Relaxed crystal structures

TaSiAs (P4/nmm), relaxed in PBEsol:
{"group": "P4/nmm", "origin": 2, "cell": {"a": 3.478, "c": 7.842}, "sites": [["Ta", "2c", 0.25, 0.25, 0.2546], ["Si", "2a", 0.75, 0.25, 0], ["As", "2c", 0.25, 0.25, 0.6111]]}
